Relaxed structures from a DFT study of an O vacancy near the interface of amorphous HfO2 on amorphous InGaZnO4

They can include metastable forms and reference structures, such as a clean host or a free molecule. Learned potentials proposed many of the starting structures, and made any amorphous part.

A reaction's end (Ga20H2Hf40In20O159Zn20, charge +2), relaxed in HSE06:
261
Lattice="11 0 0 0 11 0 0 0 26.3517" pbc="T T T"
O 7.901 1.155 0.098
O 6.056 8.485 0.118
In 1.726 9.382 0.214
O 4.379 5.775 0.423
O 5.226 0.15 0.476
Ga 0.858 4.397 0.695
O 3.44 8.359 0.662
Zn 5.247 2.081 0.895
In 9.635 2.123 0.892
O 10.402 5.652 0.881
O 0.215 8.015 1.146
O 7.724 9.821 1.501
O 7.192 5.46 1.609
Zn 6.974 7.532 1.558
In 1.936 1.103 1.83
In 4.877 9.623 1.804
In 9.735 9.517 1.874
O 0.803 10.339 1.908
Zn 7.301 0.626 2.038
O 0.75 2.89 1.984
O 1.838 5.421 2.022
O 3.633 2.284 2.091
In 3.638 6.69 2.123
Ga 8.995 5.562 2.182
O 8.76 7.454 2.331
O 6.401 2.386 2.515
Ga 0.68 6.858 2.518
O 9.198 3.738 2.635
Zn 6.158 4.28 2.721
O 9.235 1.005 2.75
Zn 2.948 3.9 2.795
O 5.346 7.784 2.774
O 3.317 10.623 2.817
O 2.053 7.908 3.137
O 4.523 4.947 3.432
O 5.943 10.842 3.389
Zn 4.569 1.24 3.517
Ga 1.825 9.733 3.511
In 0.029 3.908 3.741
O 10.503 5.98 3.658
Zn 8.133 2.448 3.76
O 10.202 9.282 3.929
O 1.259 0.656 4.11
O 7.651 5.938 4.507
In 9.055 7.59 4.539
O 1.974 3.859 4.606
In 10.228 0.285 4.669
In 5.757 7.089 4.694
Ga 6.842 10.311 4.869
O 3.658 6.748 5.023
O 7.201 8.565 5.04
O 4.01 2.25 5.184
O 7.016 3.167 5.151
O 8.232 0.516 5.322
O 10.507 2.589 5.256
O 2.187 9.456 5.392
In 3.779 4.704 5.508
In 1.976 1.93 5.56
Ga 7.323 4.784 5.899
H 1.549 10.008 5.913
Zn 5.637 2.11 6.089
Ga 2.944 7.922 6.181
O 5.935 0.052 6.311
O 5.677 5.546 6.315
O 9.762 7.398 6.518
O 0.026 10.517 6.518
O 4.617 8.464 6.83
Ga 10.59 3.076 7.037
Zn 0.177 8.604 7.012
Ga 7.758 0.834 7.122
O 8.351 4.756 7.434
O 1.702 7.346 7.352
Ga 4.693 10.205 7.437
O 1.108 2 7.476
O 3.301 4.388 7.523
H 3.32 10.969 7.461
O 0.046 4.755 7.557
Ga 9.68 6.026 7.679
Zn 5.52 6.962 7.709
O 9.256 2.043 7.78
O 6.533 2.108 7.784
Zn 1.775 5.533 8.146
O 8.448 10.484 8.139
In 10.427 0.258 8.398
O 7.151 7.211 8.693
O 0.413 9.38 8.917
In 7.866 3.293 8.974
O 5.621 10.305 9.013
Zn 2.101 2.075 9.099
Ga 4.417 4.305 9.08
O 4.531 6.199 9.218
In 7.402 9.143 9.276
O 10.067 6.648 9.422
Zn 5.563 1.243 9.485
O 3.992 2.533 9.468
O 6.176 4.332 9.937
O 3.583 8.694 9.988
Ga 1.971 9.533 9.998
O 2.17 5.504 10.149
O 2.154 0.295 10.237
Ga 10.578 8.288 10.175
O 10.153 0.861 10.345
O 7.234 1.789 10.339
In 6.361 6.466 10.539
Ga 3.299 6.915 10.504
O 8.977 3.874 10.66
O 9.049 9.103 10.719
O 1.451 2.657 10.87
Ga 9.568 5.594 10.862
O 1.217 8.137 11.059
O 6.359 8.659 11.077
Ga 4.837 9.746 11.081
O 5.01 0.565 11.312
In 8.445 0.513 11.396
Zn 0.664 0.74 11.579
In 3.416 1.799 11.556
Ga 1.675 4.337 11.602
Zn 6.773 3.192 11.722
O 8.135 6.379 11.668
O 10.96 5.118 11.931
O 4.601 6.615 11.858
O 3.517 3.889 11.994
In 9.758 3.212 12.567
O 0.267 10.036 12.589
In 8.49 8.42 12.678
O 4.071 9.32 12.728
O 7.953 2.078 12.912
Ga 4.471 5.109 12.885
Ga 0.98 8.395 13.021
O 6.179 4.413 13.13
O 8.03 10.464 13.085
O 10.812 1.617 13.21
O 2.648 1.023 13.303
O 10.342 7.483 13.309
O 1.954 6.763 13.414
Zn 5.408 8.181 13.429
O 1.276 3.943 13.564
Zn 7.686 5.741 13.722
O 7.102 7.564 13.862
O 9.378 4.627 14.013
Zn 10.332 10.778 14.024
Hf 0.237 5.718 14.109
Zn 3.261 10.318 14.145
Hf 1.489 2.157 14.48
Hf 7.446 0.957 14.673
O 4.239 5.504 14.675
O 1.794 8.879 14.758
O 5.681 2.259 15.119
Hf 2.959 7.158 15.24
O 4.677 8.219 15.296
Hf 5.631 4.231 15.442
O 9.01 10.913 15.428
O 0.705 0.359 15.531
O 8.488 2.382 15.714
O 7.319 5.174 15.662
O 6.098 10.831 15.737
O 2.934 2.651 15.844
O 1.646 5.675 15.799
O 0.155 2.838 15.919
O 10.211 6.037 15.887
O 3.357 10.74 16.038
Hf 9.178 4.307 16.205
Hf 4.54 1.249 16.547
Hf 10.05 1.213 16.594
Hf 1.31 9.757 16.73
Hf 5.826 9.031 16.75
O 7.52 8.082 16.936
O 2.395 7.872 17.117
O 10.801 8.284 17.138
O 5.374 4.326 17.365
Hf 0.597 6.433 17.426
Hf 1.78 3.382 17.474
O 10.885 4.367 17.642
O 10.5 10.637 17.829
O 5.09 7.428 17.906
O 5.869 1.501 18.048
O 8.309 4.673 17.966
Hf 9.047 8.794 18.14
Hf 6.75 6.143 18.181
O 9.348 2.027 18.298
O 3.48 2.295 18.259
O 2.278 10.287 18.35
O 2.108 5.176 18.534
O 5.115 9.954 18.489
O 1.042 2.002 18.636
O 7.986 10.447 18.581
Hf 3.559 8.533 19.003
Hf 5.219 3.235 19.158
O 8.127 7.231 19.207
Hf 9.842 3.827 19.308
O 10.606 6.159 19.314
Hf 9.678 0.461 19.641
Hf 6.328 0.282 19.739
Hf 2.567 0.873 19.677
O 5.854 5.323 19.724
O 1.689 7.804 19.681
O 9.996 8.958 19.98
O 6.849 2.543 20.168
O 4.57 1.313 20.368
Hf 1.397 5.8 20.357
O 8.66 4.83 20.549
O 0.528 0.205 20.612
O 3.007 9.959 20.608
O 9.722 2.239 20.737
O 0.444 4.066 20.718
O 4.281 7.641 20.653
O 4.173 3.868 20.789
O 8.121 0.217 20.932
Hf 9.279 6.753 20.9
Hf 0.822 9.153 21.017
O 2.285 2.027 21.381
O 6 9.963 21.434
Hf 4.688 5.763 21.583
Hf 7.529 3.603 21.717
O 0.187 7.066 21.739
Hf 0.394 2.269 21.854
O 7.923 7.883 21.863
O 2.564 5.97 21.971
Hf 4.2 9.266 22.23
Hf 4.137 2.378 22.306
O 6.525 5.265 22.292
Hf 7.908 9.828 22.39
O 2.09 8.73 22.597
O 10.07 9.594 22.584
O 4.056 0.277 22.835
O 6.179 2.479 22.885
O 8.973 5.708 22.865
O 5.096 7.448 23.079
O 8.748 2.93 23.193
O 4.159 4.332 23.2
Hf 1.554 6.999 23.422
O 0.611 0.863 23.46
O 0.434 3.432 23.512
Hf 7.268 6.785 23.544
O 8.533 0.171 24.046
O 7.255 8.825 24.118
O 3.271 2.167 24.306
Hf 9.723 4.453 24.288
Hf 10.422 10.448 24.36
Hf 7.357 2.043 24.533
O 3.978 9.323 24.491
O 6.147 0.373 24.585
O 0.121 6.059 24.589
O 2.976 6.398 24.693
Hf 4.153 0.286 24.844
O 5.892 5.925 24.868
O 0.639 8.672 24.894
Hf 1.223 2.119 24.979
Hf 3.998 4.421 25.154
O 8.5 6.44 25.263
Hf 4.596 7.493 25.28
O 8.248 3.676 25.507
O 5.585 3.169 25.714
Hf 10.181 7.309 25.845
Hf 7.314 10.077 25.774
O 10.737 3.368 25.919
O 9.339 9.288 25.886
O 10.857 0.825 25.953
O 2.252 3.762 26.004
O 2.414 0.414 26.114
Zn 6.893 4.889 26.144

A reaction's end (Ga20H2Hf40In20O159Zn20, charge +2), relaxed in HSE06 under constraints:
261
Lattice="11 0 0 0 11 0 0 0 26.3517" pbc="T T T"
O 7.905 1.151 0.091
O 6.048 8.497 0.121
In 1.703 9.367 0.255
O 4.374 5.777 0.438
O 5.18 0.149 0.479
Ga 0.84 4.399 0.685
O 3.43 8.35 0.671
Zn 5.196 2.07 0.897
In 9.634 2.13 0.893
O 10.371 5.651 0.857
O 0.189 8 1.147
O 7.753 9.824 1.48
O 7.201 5.515 1.58
Zn 6.971 7.582 1.581
In 4.823 9.625 1.809
In 1.895 1.063 1.877
In 9.742 9.504 1.896
Zn 7.293 0.641 1.994
O 0.721 2.877 1.976
O 1.811 5.416 2.009
O 0.789 10.306 1.953
O 3.596 2.24 2.109
Ga 8.993 5.601 2.191
In 3.628 6.678 2.156
O 8.748 7.485 2.375
O 6.39 2.432 2.473
Ga 0.676 6.858 2.529
O 9.185 3.771 2.606
Zn 6.085 4.317 2.553
O 9.191 1.054 2.778
Zn 2.906 3.878 2.767
O 5.337 7.796 2.794
O 3.296 10.59 2.915
O 2.042 7.906 3.136
O 5.952 10.872 3.291
O 4.494 4.911 3.364
Zn 4.514 1.198 3.546
Zn 8.063 2.531 3.683
In 0.001 3.915 3.73
O 10.486 5.985 3.653
Ga 1.806 9.715 3.679
O 10.148 9.334 3.965
O 1.226 0.656 4.118
O 7.65 5.985 4.528
O 1.94 3.853 4.582
In 9.027 7.642 4.579
In 10.16 0.349 4.667
In 5.734 7.086 4.713
Ga 6.77 10.336 4.813
O 3.637 6.639 4.953
O 7.141 8.604 5.101
O 3.993 2.315 5.189
O 7.075 3.151 5.193
O 10.478 2.607 5.258
O 8.11 0.513 5.361
In 1.94 1.936 5.534
In 3.793 4.616 5.478
O 2.004 9.319 5.513
Ga 7.352 4.792 5.887
O 5.52 0.043 6.01
Zn 5.658 2.091 6.047
Ga 2.848 7.798 6.072
O 5.673 5.486 6.291
O 9.866 7.491 6.494
O 10.733 10.7 6.565
O 4.594 8.291 6.733
Zn 0.351 8.823 6.74
H 2.744 10.414 6.858
Ga 10.628 3.09 7.031
Ga 7.936 0.954 7.137
Ga 4.954 9.938 7.279
O 8.381 4.829 7.423
O 1.732 7.305 7.397
O 1.149 2.035 7.469
O 3.321 4.365 7.523
O 0.087 4.767 7.515
H 2.996 10.836 7.469
Ga 9.771 6.078 7.605
O 6.547 2.042 7.743
Zn 5.498 6.83 7.709
O 9.281 2.13 7.839
Zn 1.81 5.526 8.139
O 8.38 10.594 8.264
In 10.414 0.253 8.495
O 7.093 7.236 8.688
O 0.466 9.395 8.856
O 5.585 10.298 8.88
In 7.835 3.355 8.951
Zn 2.084 2.139 9.108
Ga 4.397 4.301 9.086
O 4.494 6.195 9.238
In 7.421 9.139 9.292
Zn 5.565 1.216 9.43
O 10.075 6.617 9.391
O 3.998 2.517 9.467
O 6.168 4.362 9.894
O 3.6 8.705 10.017
Ga 1.982 9.54 9.973
Ga 10.622 8.257 10.067
O 2.154 0.307 10.199
O 2.168 5.476 10.167
O 7.19 1.836 10.323
O 10.141 0.902 10.406
In 6.337 6.489 10.544
Ga 3.258 6.918 10.515
O 8.921 3.885 10.683
O 9.105 9.071 10.67
Ga 9.559 5.595 10.845
O 1.457 2.652 10.887
O 1.237 8.124 11.021
O 6.371 8.698 11.068
O 5.006 0.512 11.246
Ga 4.81 9.703 11.158
In 8.391 0.555 11.383
In 3.443 1.789 11.538
Zn 0.687 0.743 11.595
Ga 1.683 4.331 11.622
O 8.131 6.402 11.645
Zn 6.806 3.245 11.709
O 10.945 5.101 11.924
O 4.591 6.63 11.853
O 3.538 3.875 11.997
In 9.768 3.211 12.563
In 8.528 8.427 12.636
O 0.315 10.038 12.587
O 4.093 9.3 12.805
O 7.95 2.087 12.911
Ga 4.476 5.12 12.876
Ga 0.995 8.384 13.001
O 6.193 4.442 13.115
O 8.041 10.464 13.057
O 10.826 1.624 13.225
O 2.665 1.024 13.288
O 10.358 7.484 13.304
O 1.962 6.761 13.398
Zn 5.454 8.202 13.52
O 1.29 3.951 13.562
Zn 7.7 5.753 13.723
O 7.156 7.585 13.857
O 9.383 4.626 14.011
Zn 10.354 10.776 14.011
Hf 0.236 5.722 14.107
Zn 3.238 10.329 14.172
Hf 1.507 2.161 14.478
Hf 7.457 0.957 14.671
O 4.246 5.511 14.667
O 1.8 8.873 14.76
O 5.695 2.262 15.114
Hf 2.963 7.161 15.24
O 4.693 8.206 15.347
Hf 5.632 4.234 15.441
O 9.027 10.913 15.408
O 0.725 0.355 15.526
O 8.502 2.379 15.709
O 7.321 5.172 15.655
O 6.112 10.827 15.736
O 2.952 2.659 15.84
O 1.648 5.683 15.79
O 0.177 2.834 15.918
O 10.214 6.034 15.886
O 3.365 10.747 16.056
Hf 9.178 4.307 16.204
Hf 4.553 1.256 16.549
Hf 10.065 1.21 16.586
Hf 1.308 9.75 16.738
Hf 5.843 9.04 16.786
O 7.524 8.063 16.944
O 2.398 7.864 17.12
O 10.805 8.275 17.141
O 5.376 4.321 17.363
Hf 0.602 6.426 17.429
Hf 1.786 3.374 17.476
O 10.887 4.359 17.64
O 10.506 10.63 17.815
O 5.102 7.432 17.934
O 5.877 1.5 18.049
O 8.309 4.665 17.962
Hf 9.05 8.78 18.145
Hf 6.753 6.138 18.191
O 9.353 2.012 18.291
O 3.486 2.289 18.258
O 2.273 10.276 18.357
O 2.109 5.17 18.534
O 5.113 9.957 18.506
O 1.047 1.993 18.632
O 7.98 10.431 18.569
Hf 3.558 8.526 19.014
Hf 5.22 3.231 19.165
O 8.133 7.222 19.217
Hf 9.846 3.807 19.305
O 10.606 6.156 19.314
Hf 9.687 0.442 19.636
Hf 6.332 0.281 19.747
Hf 2.574 0.864 19.68
O 5.854 5.311 19.728
O 1.688 7.796 19.684
O 10.001 8.982 19.974
O 6.85 2.535 20.172
O 4.573 1.308 20.371
Hf 1.395 5.793 20.361
O 8.658 4.81 20.54
O 0.536 0.2 20.612
O 3.012 9.953 20.612
O 9.733 2.221 20.729
O 0.441 4.057 20.717
O 4.276 7.63 20.66
O 4.172 3.858 20.796
O 8.127 0.206 20.924
Hf 9.28 6.726 20.908
Hf 0.823 9.149 21.021
O 2.288 2.019 21.381
O 6.006 9.958 21.437
Hf 4.679 5.753 21.591
Hf 7.527 3.597 21.722
O 0.185 7.06 21.738
Hf 0.397 2.254 21.858
O 7.933 7.873 21.862
O 2.559 5.961 21.976
Hf 4.203 9.261 22.238
Hf 4.134 2.367 22.318
O 6.518 5.255 22.293
Hf 7.915 9.819 22.385
O 2.092 8.724 22.597
O 10.079 9.587 22.582
O 4.061 0.269 22.84
O 6.176 2.472 22.887
O 8.964 5.685 22.853
O 5.095 7.437 23.078
O 8.749 2.911 23.187
O 4.153 4.32 23.211
Hf 1.557 6.996 23.429
O 0.615 0.854 23.467
O 0.437 3.419 23.512
Hf 7.255 6.781 23.535
O 8.529 0.158 24.039
O 7.24 8.818 24.106
O 3.263 2.147 24.314
Hf 9.727 4.436 24.276
Hf 10.425 10.435 24.363
Hf 7.35 2.034 24.536
O 3.978 9.31 24.489
O 6.139 0.369 24.601
O 0.115 6.049 24.574
O 2.974 6.394 24.7
Hf 4.14 0.27 24.859
O 5.879 5.922 24.869
O 0.648 8.662 24.902
Hf 1.224 2.103 24.992
Hf 4 4.422 25.168
O 8.488 6.438 25.243
Hf 4.591 7.49 25.296
O 8.248 3.668 25.496
O 5.578 3.168 25.727
Hf 10.175 7.301 25.83
Hf 7.322 10.063 25.764
O 10.734 3.362 25.91
O 9.334 9.266 25.853
O 10.845 0.814 25.96
O 2.249 3.759 26.01
O 2.397 0.395 26.133
Zn 6.935 4.92 26.118
